Relaxed surfaces of Nb3Sn (Pm-3n)

Miller indices refer to the conventional cell with roughly a = 5.3 Å. A slab's termination, or an adsorbate's site, needn't be the most stable one. Unless it was free, the lattice is the bulk crystal's, which may come from another functional.

A (100) slab (24 Nb and 8 Sn atoms, net moment 3 μB), relaxed in r2SCAN:
32
Lattice="7.5013 0 0 0 7.5013 0 0 0 25.3884" pbc="T T F"
Nb 1.875 1.875 7.561
Sn 3.819 3.819 8.517
Sn 7.433 7.433 8.517
Nb 4.593 0.968 8.887
Nb 6.659 2.783 8.887
Nb 0.968 4.593 8.887
Nb 2.783 6.659 8.887
Nb 5.626 5.626 9.926
Nb 1.875 1.875 10.043
Nb 6.561 0.94 11.304
Nb 4.691 2.81 11.304
Nb 2.81 4.691 11.304
Nb 0.94 6.561 11.304
Sn 7.488 3.764 11.475
Sn 3.764 7.488 11.475
Nb 1.875 1.875 12.728
Nb 5.626 5.626 12.66
Sn 0.013 0.013 13.914
Sn 3.738 3.738 13.914
Nb 4.691 0.941 14.084
Nb 6.561 2.81 14.084
Nb 0.941 4.691 14.084
Nb 2.81 6.561 14.084
Nb 5.626 5.626 15.345
Nb 1.875 1.875 15.462
Nb 6.533 0.843 16.502
Nb 4.718 2.908 16.502
Nb 2.908 4.718 16.502
Nb 0.843 6.533 16.502
Sn 3.682 0.068 16.872
Sn 0.068 3.682 16.872
Nb 5.626 5.626 17.827

A (100) slab (12 Nb and 4 Sn atoms, net moment 0.3 μB), relaxed in r2SCAN with the first 8 atoms held:
16
Lattice="5.3042 0 0 0 5.3042 0 0 0 24.0623" pbc="T T F"
Nb 0 2.652 10.042
Nb 1.326 0 11.368
Nb 3.978 0 11.368
Sn 2.652 2.652 11.368
Nb 0 2.652 12.694
Sn 0 0 14.02
Nb 2.652 1.326 14.02
Nb 2.652 3.978 14.02
Nb 0 2.652 7.545
Sn 0 0 8.633
Nb 2.652 1.384 8.792
Nb 2.652 3.92 8.792
Nb 0 2.652 15.502
Nb 1.301 0 16.516
Nb 4.003 0 16.516
Sn 2.652 2.652 16.771

A (211) slab (30 Nb and 10 Sn atoms), relaxed in r2SCAN:
40
Lattice="7.5013 0 0 0 9.1871 0 0 0 24.5244" pbc="T T F"
Nb 2.735 3.853 7.715
Nb 4.766 8.446 7.715
Sn 7.458 2.942 7.853
Sn 0.044 7.536 7.853
Nb 2.018 0.55 8.029
Nb 5.483 5.143 8.029
Nb 4.536 2.312 8.589
Nb 2.965 6.906 8.589
Nb 6.515 0.707 9.516
Nb 0.986 5.3 9.516
Nb 1.901 2.247 10.024
Nb 5.6 6.841 10.024
Sn 3.744 4.577 10.259
Sn 3.757 9.17 10.259
Nb 6.557 3.841 10.587
Nb 0.944 8.434 10.587
Nb 4.742 2.261 11.702
Nb 2.759 6.854 11.702
Sn 0 1.531 12.262
Nb 1.788 3.828 12.262
Sn 0 6.125 12.262
Nb 5.713 8.422 12.262
Nb 2.759 0.802 12.822
Nb 4.742 5.395 12.822
Nb 6.557 3.815 13.938
Nb 0.944 8.409 13.938
Sn 3.744 3.079 14.265
Sn 3.757 7.673 14.265
Nb 5.6 0.815 14.501
Nb 1.901 5.409 14.501
Nb 0.986 2.356 15.008
Nb 6.515 6.949 15.008
Nb 2.965 0.75 15.935
Nb 4.536 5.344 15.935
Nb 5.483 2.513 16.496
Nb 2.018 7.106 16.496
Sn 0.044 0.12 16.671
Sn 7.458 4.714 16.671
Nb 2.735 3.803 16.81
Nb 4.766 8.397 16.81

A (210) slab (60 Nb and 20 Sn atoms, net moment 3.9 μB), relaxed in r2SCAN:
80
Lattice="5.3042 0 0 0 23.7211 0 0 0 26.6405" pbc="T T F"
Sn 0 23.603 7.447
Nb 0 4.785 8.262
Sn 2.652 15.272 8.327
Nb 0 16.59 8.289
Sn 2.652 3.445 8.41
Nb 2.652 0.327 8.557
Nb 2.652 6.379 8.707
Nb 2.652 12.238 8.705
Nb 2.652 18.219 8.704
Nb 1.407 21.361 8.735
Nb 3.897 21.361 8.735
Nb 1.439 9.543 8.778
Nb 3.866 9.543 8.778
Nb 0 2.348 9.145
Nb 0 14.28 9.256
Sn 0 7.161 9.777
Sn 0 18.98 9.792
Nb 0 11.817 10.219
Nb 0 0.009 10.374
Nb 2.652 1.747 10.871
Nb 1.338 4.726 10.871
Nb 3.966 4.726 10.871
Nb 2.652 7.722 10.918
Nb 2.652 13.602 10.895
Nb 1.33 16.539 10.878
Nb 3.974 16.539 10.878
Nb 2.652 19.553 10.917
Sn 2.652 22.529 11.047
Sn 2.652 10.688 11.109
Nb 0 9.457 11.582
Nb 0 21.305 11.56
Sn 0 2.393 12.109
Sn 0 14.182 12.143
Nb 0 7.101 12.75
Nb 0 18.969 12.768
Nb 1.319 0.025 13.274
Nb 3.986 0.025 13.274
Nb 2.652 3 13.251
Sn 2.652 5.93 13.32
Nb 2.652 14.866 13.264
Sn 2.652 17.791 13.32
Nb 2.652 8.861 13.389
Nb 1.319 11.836 13.366
Nb 3.986 11.836 13.366
Nb 2.652 20.715 13.377
Nb 0 4.759 13.89
Nb 0 16.612 13.873
Sn 0 9.468 14.531
Sn 0 21.4 14.498
Nb 0 2.404 15.058
Nb 0 14.276 15.081
Sn 2.652 1.173 15.532
Sn 2.652 13.052 15.593
Nb 2.652 4.138 15.723
Nb 2.652 16.029 15.724
Nb 2.652 21.98 15.745
Nb 1.338 7.134 15.769
Nb 3.966 7.134 15.769
Nb 2.652 10.113 15.769
Nb 1.33 19.043 15.762
Nb 3.974 19.043 15.762
Nb 0 11.852 16.267
Nb 0 0.044 16.422
Sn 0 16.602 16.848
Sn 0 4.699 16.863
Nb 0 21.302 17.385
Nb 0 9.512 17.495
Nb 1.439 2.317 17.863
Nb 3.866 2.317 17.863
Nb 2.652 5.481 17.933
Nb 1.407 14.221 17.906
Nb 3.897 14.221 17.906
Nb 2.652 17.363 17.936
Nb 2.652 23.343 17.936
Nb 2.652 11.533 18.084
Sn 2.652 8.416 18.23
Sn 2.652 20.31 18.314
Nb 0 7.076 18.379
Nb 0 18.992 18.352
Sn 0 11.979 19.193

A (111) slab (48 Nb and 16 Sn atoms), relaxed in r2SCAN:
64
Lattice="7.5013 0 0 0 12.9926 0 0 0 27.0295" pbc="T T F"
Nb 6.895 2.81 7.659
Nb 1.653 4.536 7.69
Nb 6.475 5.662 7.708
Sn 3.722 6.615 8.105
Sn 0.032 12.977 8.191
Nb 4.628 0.565 9.048
Nb 1.859 2.299 9.017
Nb 4.79 3.709 8.972
Nb 0.783 6.959 9.025
Nb 5.774 8.774 9.042
Nb 0.966 10.131 9.074
Sn 3.761 10.829 9.63
Sn 7.485 4.315 9.993
Nb 1.939 0.044 10.446
Nb 6.498 1.621 10.435
Nb 2.809 4.867 10.386
Nb 5.64 6.536 10.405
Nb 2.742 8.146 10.432
Nb 6.624 11.29 10.422
Sn 3.744 2.2 11.299
Sn 7.497 8.631 11.343
Nb 4.7 9.208 11.925
Nb 1.857 10.836 11.915
Nb 4.729 12.481 11.909
Nb 0.947 2.596 12.052
Nb 5.53 4.343 12.058
Nb 0.961 5.994 12.067
Sn 3.738 6.542 12.736
Sn 0.003 12.94 12.785
Nb 2.777 0.51 13.5
Nb 5.685 2.123 13.514
Nb 2.774 3.853 13.508
Nb 6.525 6.974 13.521
Nb 1.934 8.704 13.515
Nb 6.527 10.317 13.529
Sn 3.754 10.88 14.245
Sn 7.488 4.286 14.294
Nb 4.712 4.833 14.962
Nb 1.78 6.484 14.971
Nb 4.698 8.231 14.978
Nb 0.95 1.619 15.104
Nb 0.978 11.339 15.12
Nb 5.607 12.984 15.114
Sn 3.746 2.196 15.686
Sn 7.494 8.627 15.731
Nb 6.493 2.681 16.598
Nb 1.889 4.291 16.624
Nb 6.559 5.96 16.643
Nb 2.747 9.206 16.595
Nb 5.69 10.783 16.584
Nb 2.874 12.53 16.608
Sn 3.734 6.512 17.037
Sn 0.01 12.991 17.4
Nb 4.716 0.696 17.955
Nb 2.023 2.053 17.988
Nb 4.534 3.868 18.004
Nb 5.61 8.528 18.013
Nb 0.877 10.262 17.982
Nb 1.04 7.118 18.058
Sn 3.783 10.843 18.839
Sn 7.473 4.212 18.924
Nb 2.724 5.165 19.322
Nb 5.403 6.291 19.339
Nb 3.144 8.017 19.371

A (110) slab (18 Nb and 6 Sn atoms, net moment 1.3 μB), relaxed in r2SCAN with the first 8 atoms held:
24
Lattice="5.3042 0 0 0 7.5013 0 0 0 25.0942" pbc="T T F"
Sn 2.652 0 11.141
Sn 0 3.751 11.141
Nb 2.652 4.688 12.078
Nb 0 6.564 12.078
Nb 1.326 1.875 13.016
Nb 3.978 1.875 13.016
Nb 0 4.688 13.954
Nb 2.652 6.564 13.954
Sn 0 0.097 7.49
Sn 2.652 3.653 7.49
Nb 2.652 0.819 8.337
Nb 0 2.932 8.337
Nb 1.326 5.626 9.247
Nb 3.978 5.626 9.247
Nb 0 1.022 10.226
Nb 2.652 2.728 10.226
Sn 0 0.028 14.829
Sn 2.652 3.723 14.829
Nb 2.652 0.977 16.06
Nb 0 2.773 16.06
Nb 1.326 5.626 16.629
Nb 3.978 5.626 16.629
Nb 0 0.729 17.559
Nb 2.652 3.021 17.559

A (221) slab (72 Nb and 24 Sn atoms), relaxed in r2SCAN:
96
Lattice="11.8605 0 0 -4.7442 14.2326 0 0 0 25.3884" pbc="T T F"
Sn -1.203 7.503 7.44
Nb 8.2 5.997 7.679
Nb 5.98 13.143 7.726
Nb 8.345 0.538 8.132
Nb 5.925 7.654 8.116
Sn 2.458 4.779 8.284
Sn 0.169 11.914 8.251
Nb -0.418 4.782 8.423
Nb 5.65 4.797 8.43
Nb 3.379 11.944 8.401
Nb -2.69 11.756 8.493
Nb 10.597 1.544 8.896
Nb 8.219 8.637 8.86
Sn 5.944 1.966 9.118
Nb 1.136 7.37 9.11
Sn 3.548 9.086 9.134
Nb 3.547 0.251 9.203
Nb 8.355 3.894 9.203
Nb 6.008 11.01 9.157
Nb -1.186 9.512 9.573
Nb 1.173 2.392 9.655
Nb -4.086 13.411 9.934
Nb -1.78 6.271 10.046
Nb 4.244 6.29 10.036
Nb 1.917 13.416 10.023
Sn 7.158 6.348 10.311
Sn 4.841 13.455 10.312
Nb 3.527 3.127 10.499
Nb 1.191 10.271 10.507
Nb -1.213 12.526 10.825
Nb 8.341 1.79 10.887
Nb 1.138 5.403 10.863
Nb 5.939 8.919 10.901
Sn -1.16 3.569 11.004
Sn -3.54 10.679 11.009
Nb 5.911 3.951 11.326
Nb 3.562 11.076 11.319
Sn 2.406 0.788 11.847
Nb 5.32 0.764 11.775
Nb 11.366 0.847 11.818
Sn 0.045 7.912 11.799
Nb 2.971 7.875 11.8
Nb 8.989 7.957 11.836
Nb 8.32 4.668 12.282
Nb 5.946 11.779 12.297
Nb 1.264 3.342 12.622
Nb -1.079 10.456 12.611
Sn 3.548 5.126 12.699
Sn 1.196 12.269 12.69
Nb 5.823 6.94 12.777
Nb 3.48 14.054 12.767
Nb -1.201 5.617 13.091
Nb -3.575 12.728 13.106
Sn 7.082 2.375 13.541
Nb 9.982 2.315 13.571
Nb 4.168 2.399 13.614
Nb 7.616 9.438 13.553
Nb 1.773 9.52 13.589
Sn 4.7 9.484 13.59
Nb 1.182 6.32 14.07
Nb -1.167 13.445 14.063
Sn 8.285 6.716 14.379
Sn 5.905 13.826 14.384
Nb 1.147 1.373 14.501
Nb -1.195 8.476 14.487
Nb 3.606 11.992 14.525
Nb 5.957 4.869 14.563
Nb 5.962 0.036 14.89
Nb 3.553 7.124 14.881
Sn -0.097 3.94 15.076
Sn -2.414 11.047 15.078
Nb 6.524 11.124 15.342
Nb 2.827 3.98 15.365
Nb 0.5 11.106 15.353
Nb 8.83 3.985 15.454
Nb 8.315 0.771 15.734
Nb 5.93 7.884 15.815
Nb 5.941 2.912 16.185
Nb -1.264 6.385 16.231
Nb -3.611 13.502 16.186
Sn 3.544 1.197 16.27
Sn 1.196 8.31 16.254
Nb 3.608 10.025 16.279
Nb 10.752 1.619 16.493
Nb 8.386 8.759 16.528
Nb 7.435 5.639 16.896
Nb 1.365 5.451 16.987
Nb -0.905 12.599 16.958
Nb 5.162 12.613 16.965
Sn 4.575 5.482 17.138
Sn 2.286 12.616 17.104
Nb 1.143 2.625 17.256
Nb -1.181 9.742 17.272
Nb -1.236 4.252 17.662
Nb -3.456 11.399 17.71
Sn 5.947 9.892 17.948

A (310) slab (42 Nb and 14 Sn atoms, net moment 1.6 μB), relaxed in r2SCAN with the first 20 atoms held:
56
Lattice="5.3042 0 0 0 16.7733 0 0 0 26.102" pbc="T T F"
Nb 2.652 7.129 11.164
Nb 0 11.322 11.164
Sn 0 1.677 11.583
Sn 2.652 10.064 11.583
Nb 0 8.806 12.003
Nb 2.652 12.999 12.003
Nb 1.326 15.935 12.422
Nb 3.978 15.935 12.422
Nb 2.652 2.097 12.841
Nb 0 6.29 12.841
Sn 2.652 5.032 13.261
Sn 0 13.419 13.261
Nb 0 3.774 13.68
Nb 2.652 7.967 13.68
Nb 1.326 10.903 14.099
Nb 3.978 10.903 14.099
Nb 0 1.258 14.519
Nb 2.652 13.838 14.519
Sn 2.652 0 14.938
Sn 0 8.387 14.938
Nb 1.359 14.254 7.665
Nb 3.945 14.254 7.665
Nb 2.652 0.227 7.94
Sn 2.652 3.307 7.962
Nb 0 4.611 8.109
Sn 0 11.657 8.115
Nb 0 2.198 8.744
Nb 2.652 6.187 8.746
Nb 1.403 9.25 9.159
Nb 3.901 9.25 9.159
Nb 2.652 12.091 9.322
Nb 0 16.38 9.358
Sn 0 6.761 9.934
Sn 2.652 15.097 10.04
Nb 2.652 1.259 10.264
Nb 0 13.798 10.282
Nb 1.324 4.195 10.679
Nb 3.981 4.195 10.679
Nb 0 15.489 15.35
Nb 2.652 2.927 15.401
Nb 1.314 5.871 15.844
Nb 3.991 5.871 15.844
Nb 2.652 8.818 16.22
Nb 0 13.051 16.196
Sn 0 3.3 16.605
Sn 2.652 11.816 16.675
Nb 0 10.385 16.967
Nb 2.652 14.91 17.119
Nb 1.403 0.805 17.361
Nb 3.901 0.805 17.361
Nb 2.652 3.922 17.777
Nb 0 7.98 17.798
Sn 0 15.159 18.28
Nb 0 5.461 18.408
Sn 2.652 6.761 18.521
Nb 2.652 9.608 18.564

A (321) slab (48 Nb and 16 Sn atoms, net moment 1.7 μB), relaxed in r2SCAN with the first 24 atoms held:
64
Lattice="9.1871 0 0 3.0624 11.4584 0 0 0 26.1208" pbc="T T F"
Nb 5.359 5.934 11.288
Nb 3.828 8.798 11.288
Nb 8.422 2.046 11.643
Nb 9.953 7.775 11.643
Sn 6.125 10.64 11.643
Sn 10.718 10.64 11.643
Nb 5.359 1.023 11.997
Nb 3.828 3.888 11.997
Nb 2.297 1.842 12.706
Nb 9.953 4.706 12.706
Nb 6.89 3.683 13.06
Sn 3.062 6.548 13.06
Sn 7.656 6.548 13.06
Nb 8.422 9.412 13.06
Nb 5.359 8.389 13.415
Nb 3.828 11.254 13.415
Nb 6.89 0.614 14.124
Nb 11.484 9.208 14.124
Sn 4.594 2.455 14.478
Sn 9.187 2.455 14.478
Nb 5.359 5.32 14.478
Nb 6.89 11.049 14.478
Nb 2.297 4.297 14.832
Nb 9.953 7.161 14.832
Sn 9.16 0.006 7.436
Nb 5.341 2.714 7.722
Nb 2.003 2.064 7.832
Nb 9.976 4.692 8.048
Nb 6.658 5.316 8.488
Nb 8.407 2.734 8.598
Sn 4.482 7.338 8.767
Sn 9.099 7.414 8.77
Nb 3.854 4.333 8.879
Nb 5.298 10.138 8.91
Nb 11.371 9.292 9.144
Nb 6.905 0.637 9.208
Nb 3.779 1.42 9.713
Nb 8.438 10.058 9.959
Nb 0.818 0.38 10.214
Nb 2.246 6.108 10.181
Sn 1.538 3.247 10.358
Sn 6.112 3.241 10.369
Nb 8.371 5.091 10.485
Nb 6.821 8.004 10.53
Nb 8.457 5.093 15.559
Nb 6.932 8.009 15.616
Sn 4.607 9.841 15.755
Sn 9.194 9.854 15.764
Nb 3.876 6.984 15.945
Nb 2.239 1.268 16.023
Nb 6.882 3.04 16.224
Nb 8.468 0.141 16.288
Nb 3.944 3.957 16.845
Nb 5.347 0.971 16.954
Nb 9.865 3.058 17.191
Nb 11.486 8.779 17.221
Sn 6.223 5.725 17.373
Sn 1.593 5.808 17.375
Nb 6.893 10.29 17.502
Nb 8.585 7.816 17.654
Nb 5.246 8.4 18.089
Nb 4.084 11.23 18.176
Nb 9.851 10.393 18.451
Sn 7.766 1.667 18.67

A (100) slab (24 Nb and 8 Sn atoms), relaxed in RPBE:
32
Lattice="7.5664 0 0 0 7.5664 0 0 0 25.4804" pbc="T T F"
Nb 1.892 1.892 7.59
Sn 7.473 3.876 8.496
Sn 3.876 7.473 8.496
Nb 6.726 1.01 8.921
Nb 4.624 2.773 8.921
Nb 2.773 4.624 8.921
Nb 1.01 6.726 8.921
Nb 5.675 5.675 9.984
Nb 1.892 1.892 10.057
Nb 4.739 0.945 11.322
Nb 6.61 2.839 11.322
Nb 0.945 4.739 11.322
Nb 2.839 6.61 11.322
Sn 3.8 3.8 11.522
Sn 7.55 7.55 11.522
Nb 5.675 5.675 12.708
Nb 1.892 1.892 12.773
Sn 3.767 0.016 13.958
Sn 0.016 3.767 13.958
Nb 6.622 0.956 14.159
Nb 4.728 2.827 14.159
Nb 2.827 4.728 14.159
Nb 0.956 6.622 14.159
Nb 5.675 5.675 15.424
Nb 1.892 1.892 15.497
Nb 4.793 0.841 16.559
Nb 6.556 2.943 16.559
Nb 0.841 4.793 16.559
Nb 2.943 6.556 16.559
Sn 0.093 0.093 16.984
Sn 3.69 3.69 16.984
Nb 5.675 5.675 17.89

A (100) slab with H added as an adsorbate (1 H, 24 Nb and 8 Sn atoms), relaxed in RPBE with the first 17 atoms held:
33
Lattice="7.5664 0 0 0 7.5664 0 0 0 25.4804" pbc="T T F"
Nb 1.892 1.892 6.34
Sn 7.473 3.876 7.246
Sn 3.876 7.473 7.246
Nb 6.726 1.01 7.671
Nb 4.624 2.773 7.671
Nb 2.773 4.624 7.671
Nb 1.01 6.726 7.671
Nb 5.675 5.675 8.734
Nb 1.892 1.892 8.807
Nb 4.739 0.945 10.072
Nb 6.61 2.839 10.072
Nb 0.945 4.739 10.072
Nb 2.839 6.61 10.072
Sn 3.8 3.8 10.272
Sn 7.55 7.55 10.272
Nb 1.892 1.892 11.523
Nb 5.675 5.675 11.458
Sn 3.77 0.013 12.73
Sn 0.011 3.772 12.697
Nb 6.624 0.952 12.918
Nb 4.726 2.828 12.889
Nb 2.831 4.725 12.918
Nb 0.955 6.623 12.889
Nb 1.863 1.92 14.233
Nb 5.685 5.664 14.179
Nb 4.816 0.864 15.339
Nb 6.592 2.922 15.302
Nb 0.861 4.758 15.302
Nb 2.919 6.533 15.339
Sn 0.107 0.063 15.723
Sn 3.72 3.676 15.723
Nb 5.545 5.804 16.649
H 4.136 7.213 16.878

A (100) slab with H added as an adsorbate (1 H, 24 Nb and 8 Sn atoms), relaxed in RPBE with the first 17 atoms held:
33
Lattice="7.5664 0 0 0 7.5664 0 0 0 25.4804" pbc="T T F"
Nb 1.892 1.892 6.34
Sn 7.473 3.876 7.246
Sn 3.876 7.473 7.246
Nb 6.726 1.01 7.671
Nb 4.624 2.773 7.671
Nb 2.773 4.624 7.671
Nb 1.01 6.726 7.671
Nb 5.675 5.675 8.734
Nb 1.892 1.892 8.807
Nb 4.739 0.945 10.072
Nb 6.61 2.839 10.072
Nb 0.945 4.739 10.072
Nb 2.839 6.61 10.072
Sn 3.8 3.8 10.272
Sn 7.55 7.55 10.272
Nb 1.892 1.892 11.523
Nb 5.675 5.675 11.458
Sn 3.779 0.004 12.685
Sn 0.004 3.779 12.714
Nb 6.62 0.95 12.895
Nb 4.718 2.822 12.9
Nb 2.833 4.73 12.895
Nb 0.962 6.632 12.9
Nb 5.67 5.68 14.196
Nb 1.963 1.82 14.311
Nb 4.727 0.83 15.304
Nb 6.57 2.879 15.311
Nb 0.904 4.78 15.311
Nb 2.954 6.622 15.304
Sn 0.047 0.018 15.697
H 0.956 2.827 15.713
Sn 3.765 3.736 15.697
Nb 6.109 5.24 16.686

A (100) slab with OH added as an adsorbate (1 H, 24 Nb, 1 O and 8 Sn atoms), relaxed in RPBE with the first 17 atoms held:
34
Lattice="7.5664 0 0 0 7.5664 0 0 0 25.4804" pbc="T T F"
Nb 1.892 1.892 6.34
Sn 7.473 3.876 7.246
Sn 3.876 7.473 7.246
Nb 6.726 1.01 7.671
Nb 4.624 2.773 7.671
Nb 2.773 4.624 7.671
Nb 1.01 6.726 7.671
Nb 5.675 5.675 8.734
Nb 1.892 1.892 8.807
Nb 4.739 0.945 10.072
Nb 6.61 2.839 10.072
Nb 0.945 4.739 10.072
Nb 2.839 6.61 10.072
Sn 3.8 3.8 10.272
Sn 7.55 7.55 10.272
Nb 1.892 1.892 11.523
Nb 5.675 5.675 11.458
Sn 3.776 0.008 12.743
Sn 0.012 3.772 12.702
Nb 6.63 0.938 12.919
Nb 4.725 2.827 12.893
Nb 2.847 4.72 12.919
Nb 0.957 6.625 12.893
Nb 1.906 1.881 14.237
Nb 5.677 5.673 14.197
Nb 6.628 2.917 15.319
Nb 0.866 4.72 15.32
Nb 4.841 0.873 15.351
Nb 2.912 6.507 15.351
Sn 0.117 0.039 15.698
Sn 3.744 3.666 15.7
Nb 5.665 5.682 16.685
O 4.129 7.222 17.129
H 3.754 0.03 17.942

A (100) slab with OH added as an adsorbate (1 H, 24 Nb, 1 O and 8 Sn atoms), relaxed in RPBE with the first 17 atoms held:
34
Lattice="7.5664 0 0 0 7.5664 0 0 0 25.4804" pbc="T T F"
Nb 1.892 1.892 6.34
Sn 7.473 3.876 7.246
Sn 3.876 7.473 7.246
Nb 6.726 1.01 7.671
Nb 4.624 2.773 7.671
Nb 2.773 4.624 7.671
Nb 1.01 6.726 7.671
Nb 5.675 5.675 8.734
Nb 1.892 1.892 8.807
Nb 4.739 0.945 10.072
Nb 6.61 2.839 10.072
Nb 0.945 4.739 10.072
Nb 2.839 6.61 10.072
Sn 3.8 3.8 10.272
Sn 7.55 7.55 10.272
Nb 1.892 1.892 11.523
Nb 5.675 5.675 11.458
Sn 3.766 0.012 12.718
Sn 0.011 3.766 12.721
Nb 6.616 0.94 12.899
Nb 4.725 2.839 12.903
Nb 2.838 4.728 12.9
Nb 0.939 6.619 12.901
Nb 5.669 5.672 14.081
Nb 1.893 1.886 14.292
Nb 4.761 0.815 15.342
Nb 6.581 2.962 15.343
Nb 0.815 4.763 15.344
Nb 2.961 6.583 15.34
Sn 0.038 0.037 15.679
Sn 3.74 3.74 15.682
Nb 5.681 5.666 16.844
O 5.682 5.666 18.747
H 5.679 5.683 19.712
